Relaxed crystal structures

Tl2MoBr6 (C2/m), relaxed in r2SCAN+U:
{"group": "C2/m", "cell": {"a": 13.037, "b": 7.244, "c": 7.36, "beta": 124.31}, "sites": [["Tl", "4i", 0.2445, 0, 0.7381], ["Mo", "2a", 0, 0, 0], ["Br", "4i", 0.2382, 0, 0.1839], ["Br", "8j", 0.0265, 0.2468, 0.2685]]}

Cs3Mo2Br9 (R3m), relaxed in r2SCAN+U:
{"group": "R3m", "cell": {"a": 7.686, "c": 29.158}, "sites": [["Cs", "3a", 0, 0, 0], ["Cs", "3a", 0, 0, 0.2412], ["Cs", "3a", 0, 0, 0.7876], ["Mo", "3a", 0, 0, 0.3971], ["Mo", "3a", 0, 0, 0.5133], ["Br", "9b", 0.1608, 0.8392, 0.3484], ["Br", "9b", 0.8417, 0.1583, 0.4552], ["Br", "9b", 0.1632, 0.8368, 0.5604]]}

MoIBr2 (Cmcm), relaxed in r2SCAN+U:
{"group": "Cmcm", "cell": {"a": 12.062, "b": 7.196, "c": 6.623}, "sites": [["Mo", "4a", 0, 0, 0], ["I", "4c", 0, 0.3193, 0.25], ["Br", "8g", 0.1488, 0.8635, 0.25]]}

CsMoBr3 (C2/c), relaxed in r2SCAN+U:
{"group": "C2/c", "cell": {"a": 7.866, "b": 13.109, "c": 7.012, "beta": 90.57}, "sites": [["Cs", "4e", 0, 0.6624, 0.25], ["Mo", "4a", 0, 0, 0], ["Br", "4e", 0, 0.1558, 0.25], ["Br", "8f", 0.2548, 0.9116, 0.3156]]}

Cs3Mo2Br9 (P-3m1), relaxed in r2SCAN+U:
{"group": "P-3m1", "cell": {"a": 7.68, "c": 9.514}, "sites": [["Cs", "1a", 0, 0, 0], ["Cs", "2d", "1/3", "2/3", 0.6531], ["Mo", "2d", "1/3", "2/3", 0.1712], ["Br", "3e", 0.5, 0, 0], ["Br", "6i", 0.1735, 0.8265, 0.3198]]}

WIBr2 (Cmcm), relaxed in r2SCAN+U:
{"group": "Cmcm", "cell": {"a": 12.086, "b": 7.21, "c": 6.566}, "sites": [["W", "4a", 0, 0, 0], ["I", "4c", 0, 0.3183, 0.25], ["Br", "8g", 0.1488, 0.8633, 0.25]]}

WMoI2Br4 (C2/m), relaxed in r2SCAN+U:
{"group": "C2/m", "cell": {"a": 7.204, "b": 12.072, "c": 6.595, "beta": 89.95}, "sites": [["Mo", "2a", 0, 0, 0], ["W", "2c", 0, 0, 0.5], ["I", "4i", 0.3188, 0, 0.251], ["Br", "8j", 0.8634, 0.1488, 0.2508]]}

ZrMoI2Br4 (C2/m), relaxed in r2SCAN+U:
{"group": "C2/m", "cell": {"a": 7.403, "b": 12.162, "c": 6.332, "beta": 90.77}, "sites": [["Mo", "2a", 0, 0, 0], ["Zr", "2c", 0, 0, 0.5], ["I", "4i", 0.3219, 0, 0.2498], ["Br", "8j", 0.8607, 0.1537, 0.2471]]}

WMoI2Br4 (C2), relaxed in r2SCAN+U:
{"group": "C2", "cell": {"a": 6.984, "b": 12.42, "c": 6.588, "beta": 89.56}, "sites": [["Mo", "2a", 0, 0, 0], ["W", "2b", 0, 0.0004, 0.5], ["I", "4c", 0.1688, 0.1574, 0.2489], ["Br", "4c", 0.1504, 0.8566, 0.2506], ["Br", "4c", 0.7068, -0.0023, 0.2531]]}

WMoI2Br4 (Pmma), relaxed in r2SCAN+U:
{"group": "Pmma", "cell": {"a": 6.599, "b": 12.075, "c": 7.203}, "sites": [["Mo", "2a", 0, 0, 0], ["W", "2d", 0, 0.5, 0.5], ["I", "2e", 0.25, 0, 0.3194], ["I", "2f", 0.25, 0.5, 0.818], ["Br", "4k", 0.25, 0.1489, 0.8634], ["Br", "4k", 0.25, 0.6486, 0.3635]]}

WMoI2Br4 (Pmma), relaxed in r2SCAN+U:
{"group": "Pmma", "cell": {"a": 6.585, "b": 12.43, "c": 6.999}, "sites": [["Mo", "2a", 0, 0, 0], ["W", "2d", 0, 0.5, 0.5], ["Br", "2e", 0.25, 0, 0.2935], ["Br", "2f", 0.25, 0.5, 0.792], ["Br", "4k", 0.25, 0.1427, 0.8513], ["I", "4k", 0.25, 0.6577, 0.3307]]}
